Relaxed structures: P3121 Se(10-10) on P63/mmc WSe2(0001)

4 cells of Se(10-10) on 9 of WSe2(0001), with [2-423] along [11-20]; the film is strained by −0.6% and −1.6% in the plane and +2.0% along its normal. The learned potential PET-MAD placed the film on the substrate, for up to three pairs of terminations. DFT then relaxed up to 6 Å on each side of the interface, with the rest of the substrate held and the rest of the film rigid, and the same atoms of each slab alone.

The strained slab of P3121 Se(10-10) alone (Se72), relaxed in r2SCAN+rVV10:
72
Lattice="9.8979 0 0 -4.949 8.5719 0 0 0 34.56" pbc="T T F"
Se 7.506 0.056 6.816
Se 1.317 2.2 6.816
Se 5.031 4.339 6.815
Se -1.156 6.485 6.814
Se 4.198 0.083 7.653
Se 7.911 2.226 7.655
Se 1.723 4.37 7.653
Se 5.437 6.508 7.655
Se 2.103 0.796 8.544
Se 5.815 2.937 8.545
Se -0.372 5.082 8.544
Se 3.342 7.222 8.544
Se -0.633 1.214 10.706
Se 3.079 3.357 10.706
Se -3.107 5.5 10.706
Se 0.605 7.643 10.706
Se 5.992 1.243 11.578
Se -0.194 3.386 11.579
Se 3.517 5.529 11.578
Se -2.669 7.672 11.579
Se 3.878 1.94 12.441
Se -2.308 4.083 12.441
Se 1.404 6.226 12.441
Se -4.783 8.369 12.441
Se 7.392 0.141 14.509
Se 1.205 2.284 14.509
Se 4.917 4.427 14.509
Se -1.269 6.57 14.509
Se 4.101 0.163 15.375
Se 7.813 2.306 15.375
Se 1.627 4.449 15.375
Se 5.339 6.592 15.375
Se 2.022 0.869 16.25
Se 5.734 3.012 16.25
Se -0.452 5.155 16.25
Se 3.26 7.298 16.25
Se -0.65 1.212 18.318
Se 3.061 3.355 18.318
Se -3.125 5.498 18.318
Se 0.587 7.641 18.318
Se 5.957 1.234 19.184
Se -0.229 3.377 19.184
Se 3.483 5.52 19.184
Se -2.703 7.663 19.184
Se 3.878 1.94 20.059
Se -2.308 4.083 20.059
Se 1.404 6.226 20.059
Se -4.783 8.369 20.059
Se 7.392 0.141 22.128
Se 1.205 2.284 22.128
Se 4.917 4.427 22.128
Se -1.269 6.57 22.128
Se 4.101 0.163 22.993
Se 7.813 2.306 22.993
Se 1.627 4.449 22.993
Se 5.339 6.592 22.993
Se 2.015 0.877 23.857
Se 5.727 3.02 23.857
Se -0.459 5.163 23.857
Se 3.253 7.306 23.857
Se -0.706 1.324 26.055
Se 3.006 3.467 26.055
Se -3.18 5.61 26.055
Se 0.531 7.753 26.055
Se 5.915 1.323 26.975
Se -0.271 3.466 26.975
Se 3.441 5.609 26.975
Se -2.745 7.752 26.975
Se 3.834 2.058 27.772
Se -2.352 4.202 27.772
Se 1.36 6.345 27.772
Se -4.826 8.487 27.772
